Relaxed surfaces of Pt5ZrAl (Cmmm)

Miller indices refer to the conventional cell with roughly a = 4.0 Å, b = 27.3 Å, c = 4.0 Å. A slab's termination, or an adsorbate's site, needn't be the most stable one. Unless it was free, the lattice is the bulk crystal's, which may come from another functional.

A (171) slab (10 Al, 50 Pt and 10 Zr atoms), relaxed in r2SCAN with the first 14 atoms held:
70
Lattice="5.5962 0 0 1.2168 17.0456 0 0 0 24.3167" pbc="T T F"
Pt 1.685 0.919 12.136
Zr 4.484 0.894 12.119
Al 4.379 10.656 12.134
Pt 5.752 13.066 12.116
Pt 4.327 15.449 12.08
Pt 1.529 15.518 12.128
Pt 0.26 3.386 12.158
Pt 3.058 3.386 12.158
Zr 1.633 5.877 12.198
Pt 4.431 5.852 12.18
Pt 5.804 8.299 12.189
Pt 3.006 8.368 12.237
Pt 1.581 10.751 12.201
Al 2.954 13.161 12.183
Pt 0.22 1.648 7.544
Pt 2.963 1.665 7.527
Pt 1.577 4.106 7.502
Pt 2.974 6.614 7.537
Pt 5.728 6.628 7.531
Pt 4.317 9.059 7.547
Zr 4.379 4.122 7.552
Zr 1.518 9.073 7.609
Pt 5.68 11.493 7.684
Pt 2.855 11.608 7.741
Al 4.235 13.742 7.693
Pt 5.264 16.056 7.693
Al 2.735 16.416 7.714
Pt 1.298 13.902 7.845
Zr 1.609 2.526 9.722
Zr 4.367 7.441 9.745
Pt 4.429 2.532 9.826
Al 1.471 12.189 9.829
Pt 1.419 17.022 9.808
Pt 3.013 0.13 9.903
Pt 3.001 4.98 9.861
Pt 5.796 4.991 9.858
Pt 1.564 7.445 9.88
Pt 2.917 9.829 9.875
Pt 2.952 14.662 9.854
Pt 5.723 9.933 9.954
Al 5.662 14.782 9.977
Pt 4.208 12.26 10.068
Pt 3.126 11.557 14.249
Al 1.671 9.035 14.34
Pt 3.104 6.641 14.414
Pt 1.611 13.884 14.362
Pt 4.416 13.988 14.442
Pt 5.77 16.372 14.437
Pt 0.321 1.78 14.458
Pt 3.116 1.792 14.456
Pt 1.688 4.239 14.49
Pt 5.914 6.796 14.509
Pt 4.382 9.156 14.463
Al 5.863 11.628 14.487
Zr 4.508 4.245 14.594
Zr 2.967 16.376 14.572
Pt 6.036 9.915 16.472
Al 4.598 7.401 16.603
Pt 2.069 7.762 16.624
Al 3.099 10.076 16.624
Pt 4.479 12.21 16.576
Pt 1.653 12.324 16.633
Zr 5.815 14.744 16.708
Pt 0.388 0.144 16.786
Pt 3.142 0.158 16.78
Zr 1.738 2.649 16.765
Pt 4.54 2.666 16.815
Pt 3.154 5.107 16.79
Pt 5.897 5.124 16.773
Pt 3.017 14.758 16.77

A (151) slab (10 Al, 50 Pt and 10 Zr atoms), relaxed in r2SCAN with the first 26 atoms held:
70
Lattice="5.5962 0 0 -1.5292 15.6075 0 0 0 27.1859" pbc="T T F"
Zr 1.425 10.003 11.418
Pt 4.223 10.03 11.432
Pt 0.052 7.534 11.745
Pt 2.85 7.608 11.783
Pt 1.477 5.181 12.131
Al 4.275 5.285 12.183
Al 0.104 2.8 12.502
Pt 2.902 2.904 12.554
Pt 1.529 0.477 12.902
Pt 4.327 0.552 12.94
Zr 1.425 13.69 13.267
Pt 4.223 13.663 13.253
Pt 0.052 11.22 13.593
Pt 2.85 11.22 13.593
Zr 4.275 8.749 13.919
Pt 1.477 8.777 13.933
Pt 2.902 6.28 14.246
Pt 0.104 6.355 14.284
Pt 4.327 3.928 14.632
Al 1.529 4.032 14.684
Al 2.954 1.547 15.003
Pt 0.156 1.651 15.055
Pt 2.85 14.831 15.403
Pt 0.052 14.906 15.441
Pt 1.477 12.409 15.754
Zr 4.275 12.436 15.768
Al -0.064 5.128 7.908
Pt 1.309 2.958 8.016
Pt 2.445 5.379 8.041
Pt 4.091 3.054 8.054
Pt 0.03 0.545 8.191
Zr 2.817 0.572 8.259
Pt -0.076 13.775 8.535
Pt 2.761 13.767 8.545
Pt 1.407 11.323 8.931
Zr 4.19 11.362 8.921
Pt 0.037 9.023 9.24
Pt 2.811 8.957 9.238
Pt 4.34 6.574 9.542
Al 1.395 6.854 9.663
Al 2.674 4 10.068
Pt -0.234 4.075 10.317
Pt 4.216 1.62 10.392
Pt 1.429 1.765 10.469
Zr -1.445 14.886 10.621
Pt 1.346 14.893 10.754
Pt -0.005 12.474 11.091
Pt 2.797 12.476 11.098
Pt 0.11 9.966 16.095
Pt 2.903 9.964 16.088
Pt 4.355 7.546 16.432
Zr 1.549 7.553 16.565
Pt 0.204 5.067 16.717
Pt 3.013 5.212 16.794
Pt 1.868 2.757 16.869
Al 4.556 2.832 17.118
Al -1.29 15.585 17.523
Pt 2.89 0.258 17.644
Pt 0.068 13.417 17.946
Pt 2.889 13.483 17.948
Zr 1.51 11.077 18.265
Pt 4.293 11.116 18.255
Pt 2.939 8.672 18.641
Pt 0.18 8.665 18.65
Zr 4.413 6.26 18.926
Pt 1.604 6.287 18.995
Pt 4.785 1.453 19.145
Pt 3.139 3.778 19.132
Pt 0.325 3.874 19.17
Al 1.697 1.704 19.278

A (010) slab (2 Al, 10 Pt and 2 Zr atoms), relaxed in r2SCAN with the first 6 atoms held:
14
Lattice="3.9201 0 0 0 3.9937 0 0 0 27.1067" pbc="T T F"
Pt 1.96 0 11.522
Zr 0 1.997 11.491
Pt 0 0 13.553
Pt 1.96 1.997 13.553
Pt 1.96 0 15.585
Zr 0 1.997 15.616
Pt 1.96 0 7.559
Al 0 1.997 7.699
Pt 0 0 9.486
Pt 1.96 1.997 9.477
Pt 0 0 17.621
Pt 1.96 1.997 17.63
Al 0 1.997 19.408
Pt 1.96 0 19.547

A (131) slab (8 Al, 40 Pt and 8 Zr atoms), relaxed in r2SCAN with the first 20 atoms held:
56
Lattice="5.5962 0 0 1.3209 14.5701 0 0 0 25.3458" pbc="T T F"
Zr 1.425 10.984 10.925
Pt 4.223 11.013 10.933
Pt 4.275 2.66 11.343
Pt 1.477 2.74 11.367
Pt 5.648 8.607 11.671
Pt 2.85 8.687 11.695
Pt 2.902 0.334 12.104
Zr 0.104 0.363 12.113
Pt 1.477 6.356 12.454
Al 4.275 6.467 12.488
Pt 2.85 12.556 12.858
Pt 5.648 12.556 12.858
Al 5.7 4.074 13.229
Pt 2.902 4.185 13.262
Pt 1.477 10.207 13.612
Zr 4.275 10.178 13.604
Pt 1.529 1.854 14.022
Pt 4.327 1.934 14.046
Pt 2.902 7.802 14.35
Pt 5.7 7.881 14.374
Pt 2.795 14.159 7.547
Pt 5.585 14.147 7.556
Al 5.547 5.636 8.253
Pt 1.446 11.824 8.269
Zr 4.216 11.944 8.268
Pt 2.466 5.899 8.363
Pt 1.319 3.53 8.748
Pt 4.106 3.628 8.772
Pt 5.651 9.652 8.935
Pt 2.823 9.566 8.955
Zr 2.846 1.17 9.291
Pt 5.647 1.221 9.388
Pt 4.354 7.326 9.629
Al 1.395 7.584 9.74
Pt 2.8 13.408 10.2
Pt 5.607 13.412 10.197
Al 2.701 4.868 10.603
Pt 5.399 5.024 10.809
Pt 1.458 14.033 14.812
Pt 4.548 5.532 14.904
Zr 4.254 14.117 14.866
Al 1.658 5.664 15.118
Pt 2.883 11.642 15.689
Pt 5.707 11.65 15.692
Al 2.988 3.007 15.931
Pt 5.635 3.259 16.048
Zr 1.539 9.306 16.282
Pt 4.328 9.354 16.284
Pt 4.333 0.93 16.796
Pt 1.538 1.015 16.769
Pt 5.869 6.923 16.945
Pt 3.05 7.031 16.961
Pt 1.928 4.646 17.373
Zr 1.473 13.302 17.386
Pt 4.243 13.288 17.39
Al 4.434 4.922 17.466
